Relaxed surfaces of Ni3CuO (Pm-3m)

Miller indices refer to the conventional cell with roughly a = 3.9 Å. A slab's termination, or an adsorbate's site, needn't be the most stable one. Unless it was free, the lattice is the bulk crystal's, which may come from another functional.

A (100) slab with H added as an adsorbate (4 Cu, 1 H, 12 Ni and 4 O atoms), relaxed in RPBE with the first 10 atoms held:
21
Lattice="5.4059 0 0 0 5.4059 0 0 0 19.8738" pbc="T T F"
O 2.703 0 5.697
O 0 2.703 5.697
Ni 1.351 1.351 5.981
Ni 4.054 1.351 5.981
Ni 1.351 4.054 5.981
Ni 4.054 4.054 5.981
Cu 0 0 7.731
Ni 2.703 0 7.731
Ni 0 2.703 7.731
Cu 2.703 2.703 7.731
Ni 1.352 1.351 9.342
Ni 4.054 1.351 9.703
O 5.391 2.718 9.679
Ni 1.352 4.054 9.703
Ni 4.054 4.054 9.664
O 2.718 5.391 9.679
Ni 2.229 0.474 11.515
Ni 0.474 2.229 11.515
Cu 2.896 2.895 11.528
Cu 5.213 5.213 11.528
H 1.352 1.351 12.618

A (100) slab with H added as an adsorbate (4 Cu, 1 H, 12 Ni and 4 O atoms), relaxed in RPBE with the first 10 atoms held:
21
Lattice="5.4059 0 0 0 5.4059 0 0 0 19.8738" pbc="T T F"
O 2.703 0 5.697
O 0 2.703 5.697
Ni 1.351 1.351 5.981
Ni 4.054 1.351 5.981
Ni 1.351 4.054 5.981
Ni 4.054 4.054 5.981
Cu 0 0 7.731
Ni 2.703 0 7.731
Ni 0 2.703 7.731
Cu 2.703 2.703 7.731
O 2.738 0 9.636
Ni 1.369 1.341 9.586
O 0.006 2.703 9.627
Ni 1.369 4.065 9.586
Ni 4.066 1.369 9.724
Ni 4.066 4.037 9.724
Cu 0.012 0 11.452
Ni 2.644 0 11.534
Ni 0.342 2.703 11.566
Cu 2.791 2.703 11.564
H 1.415 2.703 12.693

A (100) slab with H added as an adsorbate (4 Cu, 1 H, 12 Ni and 4 O atoms), relaxed in RPBE with the first 10 atoms held:
21
Lattice="5.4059 0 0 0 5.4059 0 0 0 19.8738" pbc="T T F"
O 2.703 0 5.697
O 0 2.703 5.697
Ni 1.351 1.351 5.981
Ni 4.054 1.351 5.981
Ni 1.351 4.054 5.981
Ni 4.054 4.054 5.981
Cu 0 0 7.731
Ni 2.703 0 7.731
Ni 0 2.703 7.731
Cu 2.703 2.703 7.731
Ni 1.362 1.34 9.633
Ni 4.059 1.344 9.644
O 0.006 2.697 9.647
Ni 4.06 4.048 9.649
Ni 1.361 4.051 9.638
O 2.714 5.398 9.638
Cu 2.708 2.693 11.471
Cu 0.009 5.396 11.471
Ni 2.713 5.397 11.527
Ni 0.043 2.677 11.583
H 0.084 2.656 13.053

A (310) slab with H added as an adsorbate (16 Cu, 1 H, 48 Ni and 16 O atoms, net moment 0.1 μB), relaxed in r2SCAN with the first 40 atoms held:
81
Lattice="7.4882 0 0 -0.31 11.9092 0 0 0 22.9627" pbc="T T F"
O 1.866 5.922 5.776
O 5.61 5.923 5.777
Cu 3.754 0.137 6.072
Cu 0.011 0.152 6.066
Ni -0.005 5.803 6.053
Ni 3.738 5.802 6.056
Ni 1.877 1.812 6.391
Ni 5.605 1.815 6.39
Ni 1.758 7.545 6.668
Ni 5.502 7.549 6.658
O 1.635 9.416 6.948
O 5.379 9.419 6.952
Ni -0.236 9.478 7.04
Ni 3.509 9.482 7.039
Cu -0.025 3.419 7.076
Cu 3.719 3.424 7.08
Ni 1.835 5.2 7.48
Ni 5.579 5.201 7.48
Ni 1.579 11.222 7.507
Ni 5.331 11.225 7.51
O 1.861 1.103 8.212
O 5.615 1.107 8.202
Ni -0.004 1.156 8.235
Ni 3.74 1.158 8.236
Cu -0.128 7.072 8.263
Cu 3.621 7.074 8.264
Ni 1.833 2.93 8.761
Ni 5.577 2.93 8.761
Ni 1.678 8.884 8.761
Ni 5.422 8.884 8.761
Ni -0.077 4.706 9.349
O 1.795 4.706 9.349
Ni 3.667 4.706 9.349
O 5.539 4.706 9.349
Cu -0.232 10.661 9.349
Cu 3.512 10.661 9.349
Ni 1.911 0.529 9.937
Ni 5.655 0.529 9.937
Ni 1.756 6.483 9.937
Ni 5.5 6.483 9.937
Cu 3.696 2.339 10.545
Ni 3.587 8.25 10.541
Ni -0.154 8.256 10.515
O 1.72 8.28 10.526
O 5.462 8.277 10.521
Cu -0.006 2.321 10.556
Ni 1.812 4.069 11.148
Ni 5.551 4.107 11.141
Ni 1.685 10.069 11.14
Ni 5.406 10.069 11.106
Cu -0.074 5.865 11.672
Cu 3.663 5.859 11.679
Ni 3.48 11.835 11.66
Ni -0.252 11.851 11.731
O 1.614 11.868 11.664
O 5.349 11.878 11.691
Ni 5.571 1.795 12.269
Ni 1.753 7.632 12.329
Ni 5.495 7.654 12.316
Ni 1.858 1.699 12.551
Cu -0.173 9.463 12.684
Cu 3.623 9.448 12.82
Ni -0.039 3.463 12.904
Ni 3.699 3.49 12.92
O 1.84 3.569 12.936
O 5.562 3.573 12.925
Ni 1.84 5.34 13.406
Ni 5.579 5.37 13.372
Ni 5.304 11.223 13.507
Ni 1.987 11.073 13.577
Ni 7.235 1.154 13.787
Cu 3.89 1.075 13.867
Ni -0.054 7.122 13.902
Ni 3.679 7.164 13.897
O 1.816 7.016 14.211
O 5.552 7.082 14.174
Ni 1.604 8.977 14.29
Ni 5.568 9.002 14.344
Cu -0.118 10.808 14.682
Ni 1.751 0.87 14.929
H 5.523 10.601 14.938

A (310) slab with H added as an adsorbate (16 Cu, 1 H, 48 Ni and 16 O atoms, net moment 1.1 μB), relaxed in r2SCAN with the first 40 atoms held:
81
Lattice="7.4882 0 0 -0.31 11.9092 0 0 0 22.9627" pbc="T T F"
O 1.866 5.922 5.776
O 5.61 5.923 5.777
Cu 3.754 0.137 6.072
Cu 0.011 0.152 6.066
Ni -0.005 5.803 6.053
Ni 3.738 5.802 6.056
Ni 1.877 1.812 6.391
Ni 5.605 1.815 6.39
Ni 1.758 7.545 6.668
Ni 5.502 7.549 6.658
O 1.635 9.416 6.948
O 5.379 9.419 6.952
Ni -0.236 9.478 7.04
Ni 3.509 9.482 7.039
Cu -0.025 3.419 7.076
Cu 3.719 3.424 7.08
Ni 1.835 5.2 7.48
Ni 5.579 5.201 7.48
Ni 1.579 11.222 7.507
Ni 5.331 11.225 7.51
O 1.861 1.103 8.212
O 5.615 1.107 8.202
Ni -0.004 1.156 8.235
Ni 3.74 1.158 8.236
Cu -0.128 7.072 8.263
Cu 3.621 7.074 8.264
Ni 1.833 2.93 8.761
Ni 5.577 2.93 8.761
Ni 1.678 8.884 8.761
Ni 5.422 8.884 8.761
Ni -0.077 4.706 9.349
O 1.795 4.706 9.349
Ni 3.667 4.706 9.349
O 5.539 4.706 9.349
Cu -0.232 10.661 9.349
Cu 3.512 10.661 9.349
Ni 1.911 0.529 9.937
Ni 5.655 0.529 9.937
Ni 1.756 6.483 9.937
Ni 5.5 6.483 9.937
Ni 3.573 8.248 10.516
Ni -0.171 8.261 10.532
O 1.704 8.28 10.526
O 5.444 8.279 10.524
Cu -0.018 2.342 10.552
Cu 3.729 2.343 10.556
Ni 1.813 4.091 11.149
Ni 1.646 10.079 11.114
Ni 5.405 10.087 11.101
Ni 5.563 4.094 11.163
Cu -0.087 5.878 11.67
Cu 3.627 5.882 11.672
Ni 3.486 11.849 11.671
Ni -0.255 11.879 11.689
O 1.618 11.9 11.687
O 5.355 11.904 11.698
Ni 1.706 7.663 12.322
Ni 5.449 7.691 12.324
Ni 1.891 1.777 12.369
Ni 5.624 1.779 12.4
Cu -0.24 9.525 12.722
Cu 3.565 9.476 12.674
Ni -0.026 3.444 12.917
Ni 3.714 3.503 12.917
O 1.85 3.572 12.941
O 5.582 3.588 12.974
Ni 5.515 5.432 13.302
Ni 1.774 5.371 13.394
Ni 5.347 11.249 13.545
Ni 1.587 11.317 13.568
Ni -0.021 1.031 13.801
Ni -0.142 7.258 13.847
Cu 3.764 1.031 13.852
Ni 3.59 7.226 13.878
O 1.717 7.09 14.142
O 5.465 7.154 14.152
Ni 1.665 9.115 14.274
Ni 5.377 9.054 14.42
Ni 3.429 10.595 14.767
Cu -0.223 10.592 14.885
H 5.351 10.579 15.061

A (310) slab with H added as an adsorbate (16 Cu, 1 H, 48 Ni and 16 O atoms, net moment 1.4 μB), relaxed in r2SCAN with the first 40 atoms held:
81
Lattice="7.4882 0 0 -0.31 11.9092 0 0 0 22.9627" pbc="T T F"
O 1.866 5.922 5.776
O 5.61 5.923 5.777
Cu 3.754 0.137 6.072
Cu 0.011 0.152 6.066
Ni -0.005 5.803 6.053
Ni 3.738 5.802 6.056
Ni 1.877 1.812 6.391
Ni 5.605 1.815 6.39
Ni 1.758 7.545 6.668
Ni 5.502 7.549 6.658
O 1.635 9.416 6.948
O 5.379 9.419 6.952
Ni -0.236 9.478 7.04
Ni 3.509 9.482 7.039
Cu -0.025 3.419 7.076
Cu 3.719 3.424 7.08
Ni 1.835 5.2 7.48
Ni 5.579 5.201 7.48
Ni 1.579 11.222 7.507
Ni 5.331 11.225 7.51
O 1.861 1.103 8.212
O 5.615 1.107 8.202
Ni -0.004 1.156 8.235
Ni 3.74 1.158 8.236
Cu -0.128 7.072 8.263
Cu 3.621 7.074 8.264
Ni 1.833 2.93 8.761
Ni 5.577 2.93 8.761
Ni 1.678 8.884 8.761
Ni 5.422 8.884 8.761
Ni -0.077 4.706 9.349
O 1.795 4.706 9.349
Ni 3.667 4.706 9.349
O 5.539 4.706 9.349
Cu -0.232 10.661 9.349
Cu 3.512 10.661 9.349
Ni 1.911 0.529 9.937
Ni 5.655 0.529 9.937
Ni 1.756 6.483 9.937
Ni 5.5 6.483 9.937
Ni 3.575 8.243 10.52
Ni -0.167 8.257 10.522
O 1.705 8.281 10.526
O 5.452 8.275 10.519
Cu -0.004 2.331 10.554
Cu 3.726 2.338 10.556
Ni 1.654 10.081 11.116
Ni 5.409 10.076 11.096
Ni 1.821 4.085 11.157
Ni 5.569 4.091 11.154
Cu -0.087 5.878 11.684
Cu 3.657 5.863 11.672
Ni -0.247 11.848 11.697
Ni 3.491 11.838 11.669
O 1.625 11.899 11.703
O 5.36 11.887 11.674
Ni 1.711 7.678 12.319
Ni 5.473 7.659 12.326
Ni 1.899 1.765 12.404
Ni 5.647 1.764 12.368
Cu -0.194 9.475 12.72
Cu 3.556 9.465 12.68
Ni -0.01 3.442 12.911
Ni 3.728 3.491 12.915
O 5.599 3.56 12.947
O 1.862 3.569 12.954
Ni 1.802 5.397 13.352
Ni 5.558 5.362 13.379
Ni 5.348 11.202 13.514
Ni 1.61 11.309 13.573
Cu 3.819 1.016 13.848
Ni 7.447 0.987 13.808
Ni -0.107 7.208 13.928
Ni 3.638 7.192 13.856
O 1.757 7.13 14.143
O 5.511 7.063 14.18
Ni 5.402 9.004 14.353
Ni 1.716 9.074 14.368
Ni 3.534 10.579 14.775
Cu 7.202 10.575 14.844
H 1.612 10.617 15.063

A (310) slab (16 Cu, 48 Ni and 16 O atoms, net moment 1 μB), relaxed in r2SCAN with the first 40 atoms held:
80
Lattice="7.4882 0 0 -0.31 11.9092 0 0 0 22.9627" pbc="T T F"
O 1.866 5.922 5.776
O 5.61 5.923 5.777
Cu 3.754 0.137 6.072
Cu 0.011 0.152 6.066
Ni -0.005 5.803 6.053
Ni 3.738 5.802 6.056
Ni 1.877 1.812 6.391
Ni 5.605 1.815 6.39
Ni 1.758 7.545 6.668
Ni 5.502 7.549 6.658
O 1.635 9.416 6.948
O 5.379 9.419 6.952
Ni -0.236 9.478 7.04
Ni 3.509 9.482 7.039
Cu -0.025 3.419 7.076
Cu 3.719 3.424 7.08
Ni 1.835 5.2 7.48
Ni 5.579 5.201 7.48
Ni 1.579 11.222 7.507
Ni 5.331 11.225 7.51
O 1.861 1.103 8.212
O 5.615 1.107 8.202
Ni -0.004 1.156 8.235
Ni 3.74 1.158 8.236
Cu -0.128 7.072 8.263
Cu 3.621 7.074 8.264
Ni 1.833 2.93 8.761
Ni 5.577 2.93 8.761
Ni 1.678 8.884 8.761
Ni 5.422 8.884 8.761
Ni -0.077 4.706 9.349
O 1.795 4.706 9.349
Ni 3.667 4.706 9.349
O 5.539 4.706 9.349
Cu -0.232 10.661 9.349
Cu 3.512 10.661 9.349
Ni 1.911 0.529 9.937
Ni 5.655 0.529 9.937
Ni 1.756 6.483 9.937
Ni 5.5 6.483 9.937
Cu -0.003 2.327 10.547
Cu 3.688 2.346 10.538
Ni -0.148 8.255 10.494
O 1.728 8.292 10.524
Ni 3.592 8.254 10.524
O 5.468 8.277 10.517
Ni 1.805 4.075 11.141
Ni 5.551 4.128 11.133
Ni 5.409 10.078 11.097
Ni 1.693 10.085 11.154
Cu -0.076 5.872 11.674
Cu 3.657 5.876 11.681
O 1.593 11.876 11.667
Ni 3.454 11.855 11.741
O 5.344 11.865 11.704
Ni -0.258 11.859 11.789
Ni 5.574 1.82 12.211
Ni 1.76 7.629 12.31
Ni 5.5 7.641 12.314
Ni 1.859 1.705 12.539
Cu -0.165 9.425 12.636
Cu 3.648 9.413 12.773
Ni -0.047 3.482 12.895
Ni 3.692 3.547 12.892
O 1.829 3.593 12.93
O 5.561 3.598 12.91
Ni 1.823 5.357 13.424
Ni 5.576 5.375 13.403
Ni 5.154 11.308 13.631
Ni 7.169 1.207 13.821
Cu 3.961 1.326 13.926
Ni -0.059 7.141 13.894
Ni 3.689 7.176 13.904
Ni 2.593 11.104 14.068
O 1.813 7.053 14.183
O 5.56 7.074 14.194
Ni 1.66 9.036 14.223
Ni 5.609 9.069 14.257
Cu 0.035 10.901 14.459
Ni 1.76 0.966 14.848

A (310) slab with S added as an adsorbate (16 Cu, 48 Ni, 16 O and 1 S atoms, net moment 0.6 μB), relaxed in r2SCAN with the first 40 atoms held:
81
Lattice="7.4882 0 0 -0.31 11.9092 0 0 0 22.9627" pbc="T T F"
O 1.866 5.922 5.776
O 5.61 5.923 5.777
Cu 3.754 0.137 6.072
Cu 0.011 0.152 6.066
Ni -0.005 5.803 6.053
Ni 3.738 5.802 6.056
Ni 1.877 1.812 6.391
Ni 5.605 1.815 6.39
Ni 1.758 7.545 6.668
Ni 5.502 7.549 6.658
O 1.635 9.416 6.948
O 5.379 9.419 6.952
Ni -0.236 9.478 7.04
Ni 3.509 9.482 7.039
Cu -0.025 3.419 7.076
Cu 3.719 3.424 7.08
Ni 1.835 5.2 7.48
Ni 5.579 5.201 7.48
Ni 1.579 11.222 7.507
Ni 5.331 11.225 7.51
O 1.861 1.103 8.212
O 5.615 1.107 8.202
Ni -0.004 1.156 8.235
Ni 3.74 1.158 8.236
Cu -0.128 7.072 8.263
Cu 3.621 7.074 8.264
Ni 1.833 2.93 8.761
Ni 5.577 2.93 8.761
Ni 1.678 8.884 8.761
Ni 5.422 8.884 8.761
Ni -0.077 4.706 9.349
O 1.795 4.706 9.349
Ni 3.667 4.706 9.349
O 5.539 4.706 9.349
Cu -0.232 10.661 9.349
Cu 3.512 10.661 9.349
Ni 1.911 0.529 9.937
Ni 5.655 0.529 9.937
Ni 1.756 6.483 9.937
Ni 5.5 6.483 9.937
Cu -0.001 2.334 10.548
Ni 3.57 8.246 10.532
Ni -0.17 8.261 10.543
O 1.702 8.279 10.529
O 5.448 8.273 10.519
Cu 3.722 2.337 10.552
Ni 1.648 10.072 11.126
Ni 5.404 10.074 11.094
Ni 1.822 4.082 11.151
Ni 5.569 4.099 11.151
Cu -0.08 5.87 11.681
Cu 3.653 5.859 11.669
Ni 3.488 11.835 11.663
Ni -0.245 11.859 11.686
O 1.619 11.868 11.729
O 5.361 11.891 11.662
Ni 5.639 1.78 12.33
Ni 5.47 7.65 12.323
Ni 1.706 7.687 12.332
Ni 1.899 1.756 12.399
Cu 3.543 9.469 12.716
Cu -0.21 9.502 12.772
Ni -0.008 3.44 12.907
Ni 3.73 3.49 12.91
O 1.866 3.561 12.945
O 5.6 3.565 12.939
Ni 1.814 5.364 13.381
Ni 5.56 5.359 13.381
Ni 5.371 11.18 13.456
Ni 1.582 11.413 13.668
Cu 3.871 1.039 13.834
Ni 7.38 1.024 13.796
Ni 3.639 7.16 13.849
Ni -0.112 7.175 13.902
O 1.754 7.091 14.13
O 5.506 7.056 14.186
Ni 5.38 8.989 14.34
Ni 1.675 9.047 14.393
Ni 3.604 10.65 14.802
Cu 7.057 10.63 14.972
S 1.657 10.753 15.733

A (310) slab (16 Cu, 48 Ni and 16 O atoms, net moment 0.5 μB), relaxed in r2SCAN with the first 40 atoms held:
80
Lattice="7.4882 0 0 -0.31 11.9092 0 0 0 22.9627" pbc="T T F"
O 1.866 5.922 5.776
O 5.61 5.923 5.777
Cu 3.754 0.137 6.072
Cu 0.011 0.152 6.066
Ni -0.005 5.803 6.053
Ni 3.738 5.802 6.056
Ni 1.877 1.812 6.391
Ni 5.605 1.815 6.39
Ni 1.758 7.545 6.668
Ni 5.502 7.549 6.658
O 1.635 9.416 6.948
O 5.379 9.419 6.952
Ni -0.236 9.478 7.04
Ni 3.509 9.482 7.039
Cu -0.025 3.419 7.076
Cu 3.719 3.424 7.08
Ni 1.835 5.2 7.48
Ni 5.579 5.201 7.48
Ni 1.579 11.222 7.507
Ni 5.331 11.225 7.51
O 1.861 1.103 8.212
O 5.615 1.107 8.202
Ni -0.004 1.156 8.235
Ni 3.74 1.158 8.236
Cu -0.128 7.072 8.263
Cu 3.621 7.074 8.264
Ni 1.833 2.93 8.761
Ni 5.577 2.93 8.761
Ni 1.678 8.884 8.761
Ni 5.422 8.884 8.761
Ni -0.077 4.706 9.349
O 1.795 4.706 9.349
Ni 3.667 4.706 9.349
O 5.539 4.706 9.349
Cu -0.232 10.661 9.349
Cu 3.512 10.661 9.349
Ni 1.911 0.529 9.937
Ni 5.655 0.529 9.937
Ni 1.756 6.483 9.937
Ni 5.5 6.483 9.937
Cu -0.014 2.337 10.55
Ni 3.573 8.245 10.533
Ni -0.17 8.254 10.536
O 1.703 8.278 10.526
O 5.448 8.28 10.522
Cu 3.728 2.338 10.553
Ni 1.644 10.079 11.11
Ni 5.4 10.08 11.116
Ni 1.818 4.077 11.153
Ni 5.566 4.082 11.156
Cu -0.087 5.861 11.686
Cu 3.654 5.855 11.675
Ni -0.257 11.866 11.681
O 1.614 11.898 11.686
Ni 3.485 11.852 11.661
O 5.356 11.895 11.681
Ni 1.71 7.662 12.328
Ni 5.464 7.653 12.322
Ni 1.878 1.756 12.398
Ni 5.639 1.754 12.398
Cu -0.213 9.512 12.723
Cu 3.532 9.504 12.694
Ni -0.019 3.443 12.909
O 1.854 3.547 12.945
Ni 3.723 3.472 12.912
O 5.595 3.554 12.95
Ni 1.814 5.356 13.379
Ni 5.553 5.357 13.38
Ni 1.621 11.285 13.578
Ni 5.322 11.26 13.574
Ni 7.458 0.945 13.825
Cu 3.779 1.009 13.865
Ni -0.114 7.212 13.895
Ni 3.628 7.2 13.858
O 1.75 7.07 14.145
O 5.5 7.073 14.155
Ni 1.666 9.091 14.302
Ni 5.371 9.07 14.275
Ni 3.427 10.594 14.84
Cu -0.262 10.58 14.87

A (310) slab with N added as an adsorbate (16 Cu, 1 N, 48 Ni and 16 O atoms, net moment 4.1 μB), relaxed in r2SCAN with the first 40 atoms held:
81
Lattice="7.4882 0 0 -0.31 11.9092 0 0 0 22.9627" pbc="T T F"
O 1.866 5.922 5.776
O 5.61 5.923 5.777
Cu 3.754 0.137 6.072
Cu 0.011 0.152 6.066
Ni -0.005 5.803 6.053
Ni 3.738 5.802 6.056
Ni 1.877 1.812 6.391
Ni 5.605 1.815 6.39
Ni 1.758 7.545 6.668
Ni 5.502 7.549 6.658
O 1.635 9.416 6.948
O 5.379 9.419 6.952
Ni -0.236 9.478 7.04
Ni 3.509 9.482 7.039
Cu -0.025 3.419 7.076
Cu 3.719 3.424 7.08
Ni 1.835 5.2 7.48
Ni 5.579 5.201 7.48
Ni 1.579 11.222 7.507
Ni 5.331 11.225 7.51
O 1.861 1.103 8.212
O 5.615 1.107 8.202
Ni -0.004 1.156 8.235
Ni 3.74 1.158 8.236
Cu -0.128 7.072 8.263
Cu 3.621 7.074 8.264
Ni 1.833 2.93 8.761
Ni 5.577 2.93 8.761
Ni 1.678 8.884 8.761
Ni 5.422 8.884 8.761
Ni -0.077 4.706 9.349
O 1.795 4.706 9.349
Ni 3.667 4.706 9.349
O 5.539 4.706 9.349
Cu -0.232 10.661 9.349
Cu 3.512 10.661 9.349
Ni 1.911 0.529 9.937
Ni 5.655 0.529 9.937
Ni 1.756 6.483 9.937
Ni 5.5 6.483 9.937
Cu 0.007 2.327 10.538
Cu 3.72 2.333 10.546
Ni 3.575 8.246 10.523
Ni -0.168 8.255 10.525
O 1.707 8.291 10.524
O 5.45 8.278 10.525
Ni 1.826 4.051 11.146
Ni 5.569 4.109 11.143
Ni 1.646 10.079 11.136
Ni 5.411 10.077 11.101
Cu -0.085 5.862 11.675
Cu 3.654 5.854 11.672
Ni 3.481 11.829 11.722
Ni -0.232 11.85 11.746
O 1.624 11.865 11.671
O 5.365 11.89 11.66
Ni 5.64 1.795 12.247
Ni 1.705 7.675 12.315
Ni 5.457 7.654 12.332
Ni 1.908 1.678 12.503
Cu -0.218 9.442 12.728
Cu 3.559 9.445 12.695
Ni -0.007 3.428 12.904
O 1.869 3.521 12.932
Ni 3.732 3.472 12.911
O 5.601 3.559 12.92
Ni 1.809 5.33 13.361
Ni 5.565 5.354 13.392
Ni 5.384 11.23 13.532
Ni 7.306 1.072 13.844
Cu 4.021 1.099 13.891
Ni -0.125 7.149 13.902
Ni 3.631 7.167 13.862
O 1.744 7.058 14.115
O 5.495 7.059 14.181
Ni 5.391 9.055 14.339
Ni 1.677 8.971 14.414
Ni 1.896 0.331 14.533
Cu -0.207 10.64 14.82
Ni 3.501 10.604 14.769
N 1.738 10.595 15.039

A (100) slab with N added as an adsorbate (4 Cu, 1 N, 12 Ni and 4 O atoms), relaxed in RPBE with the first 10 atoms held:
21
Lattice="5.4059 0 0 0 5.4059 0 0 0 19.8738" pbc="T T F"
O 2.703 0 5.697
O 0 2.703 5.697
Ni 1.351 1.351 5.981
Ni 4.054 1.351 5.981
Ni 1.351 4.054 5.981
Ni 4.054 4.054 5.981
Cu 0 0 7.731
Ni 2.703 0 7.731
Ni 0 2.703 7.731
Cu 2.703 2.703 7.731
O 2.727 0.024 9.601
O 5.382 2.679 9.601
Ni 1.351 4.054 9.565
Ni 1.351 1.351 9.74
Ni 4.054 4.054 9.74
Ni 4.054 1.351 9.835
Cu 5.358 0.048 11.611
Cu 2.751 2.655 11.611
Ni 0.213 2.916 11.625
Ni 2.49 5.193 11.625
N 1.351 4.054 12.341
